Relaxed surfaces of HfZrSb (Pnma)

Miller indices refer to the conventional cell with roughly a = 7.5 Å, b = 3.9 Å, c = 9.3 Å. A slab's termination, or an adsorbate's site, needn't be the most stable one. Unless it was free, the lattice is the bulk crystal's, which may come from another functional.

A (210) slab (16 Hf, 16 Sb and 16 Zr atoms), relaxed in r2SCAN:
48
Lattice="9.2391 0 0 0 10.7649 0 0 0 24.2954" pbc="T T F"
Sb 5.647 0.527 7.333
Sb 8.212 5.91 7.333
Zr 7.381 3.093 7.949
Zr 6.477 8.476 7.949
Hf 8.438 0.072 8.157
Hf 4.078 2.799 8.192
Hf 5.421 5.454 8.157
Hf 0.542 8.181 8.192
Sb 1.262 2.073 8.438
Sb 3.358 7.456 8.438
Zr 1.572 5.036 8.661
Zr 3.048 10.418 8.661
Sb 5.813 3.367 10.339
Sb 8.046 8.75 10.339
Zr 6.218 0.416 10.375
Zr 7.64 5.798 10.375
Hf 8.651 2.777 10.707
Hf 5.208 8.159 10.707
Hf 0.686 0.062 10.777
Hf 3.934 5.445 10.777
Zr 2.931 2.398 11.089
Zr 1.688 7.781 11.089
Sb 1.204 4.853 11.498
Sb 3.416 10.235 11.498
Sb 8.035 0.78 12.797
Sb 5.823 6.163 12.797
Zr 6.308 3.235 13.206
Zr 7.551 8.617 13.206
Hf 5.305 0.188 13.518
Hf 8.553 5.571 13.518
Hf 0.588 2.856 13.588
Hf 4.031 8.239 13.588
Zr 3.021 5.217 13.92
Zr 1.599 10.6 13.92
Sb 3.426 2.266 13.956
Sb 1.194 7.648 13.956
Zr 7.667 0.597 15.634
Zr 6.191 5.98 15.634
Sb 7.977 3.56 15.858
Sb 5.881 8.942 15.858
Hf 3.819 0.179 16.138
Hf 5.161 2.835 16.104
Hf 0.801 5.562 16.138
Hf 8.698 8.217 16.104
Zr 1.858 2.54 16.347
Zr 2.762 7.922 16.347
Sb 3.593 5.106 16.962
Sb 1.027 10.488 16.962

A (101) slab (8 Hf, 8 Sb and 8 Zr atoms), relaxed in r2SCAN:
24
Lattice="3.8936 0 0 0 11.8577 0 0 0 25.3621" pbc="T T F"
Sb 0.973 0.912 7.404
Zr 2.92 3.05 7.91
Hf 2.92 7.274 8.482
Zr 0.973 9.765 8.457
Sb 0.973 5.054 8.881
Hf 2.92 0.122 9.436
Hf 0.973 2.352 10.184
Sb 2.92 9.344 10.648
Hf 0.973 7.271 10.828
Zr 2.92 4.617 11.275
Zr 0.973 11.103 12.015
Sb 2.92 1.53 12.117
Sb 0.973 5.669 13.245
Zr 2.92 7.954 13.348
Zr 0.973 2.582 14.087
Hf 2.92 11.786 14.534
Sb 0.973 9.713 14.714
Hf 2.92 4.847 15.178
Hf 0.973 7.077 15.926
Sb 2.92 2.144 16.481
Zr 2.92 9.291 16.905
Hf 0.973 11.782 16.881
Zr 0.973 4.149 17.452
Sb 2.92 6.287 17.958

A (001) slab (8 Hf, 8 Sb and 8 Zr atoms), relaxed in r2SCAN:
24
Lattice="3.8936 0 0 0 7.4326 0 0 0 32.0844" pbc="T T F"
Sb 2.92 1.843 7.687
Zr 0.973 3.971 8.013
Hf 2.92 6.376 8.455
Hf 0.973 0.963 9.638
Sb 0.973 5.574 10.448
Zr 2.92 3.335 10.63
Zr 2.92 7.072 12.151
Sb 0.973 1.842 12.43
Hf 0.973 4.73 13.169
Hf 2.92 2.76 14.316
Sb 2.92 5.674 15.004
Zr 0.973 0.452 15.316
Zr 0.973 4.168 16.768
Sb 2.92 1.958 17.081
Hf 2.92 6.476 17.769
Hf 0.973 1.013 18.915
Sb 0.973 5.559 19.654
Zr 2.92 3.356 19.933
Zr 2.92 7.052 21.454
Sb 0.973 1.858 21.637
Hf 0.973 4.68 22.447
Hf 2.92 2.66 23.63
Zr 0.973 0.255 24.071
Sb 2.92 5.559 24.397

A (102) slab (12 Hf, 12 Sb and 12 Zr atoms), relaxed in r2SCAN with the first 12 atoms held:
36
Lattice="3.8936 0 0 0 17.5024 0 0 0 26.2106" pbc="T T F"
Zr 0.973 1.946 11.423
Hf 2.92 4.444 11.794
Hf 0.973 6.746 11.791
Zr 2.92 9.244 12.162
Hf 2.92 16.995 12.722
Zr 2.92 13.136 12.94
Sb 0.973 10.917 13.642
Sb 2.92 2.299 13.725
Sb 0.973 15.204 13.784
Sb 2.92 6.586 13.867
Zr 0.973 4.366 14.569
Hf 0.973 0.508 14.787
Zr 0.973 13.2 7.764
Hf 0.973 0.42 7.885
Hf 2.92 15.604 7.872
Hf 2.92 10.9 8.619
Zr 2.92 2.678 8.66
Zr 2.92 6.814 9.456
Sb 0.973 4.622 9.574
Sb 0.973 8.968 9.766
Sb 2.92 13.537 9.926
Sb 2.92 0.148 9.983
Zr 0.973 15.548 10.707
Hf 0.973 11.674 10.838
Zr 0.973 8.228 15.38
Hf 2.92 10.741 15.704
Hf 0.973 13.081 15.738
Zr 2.92 15.677 16.072
Zr 2.92 2.026 16.723
Hf 2.92 5.781 16.65
Sb 0.973 17.352 17.622
Sb 2.92 8.615 17.743
Sb 0.973 3.951 17.778
Sb 2.92 13.011 17.876
Zr 0.973 10.828 18.06
Hf 0.973 6.723 18.636
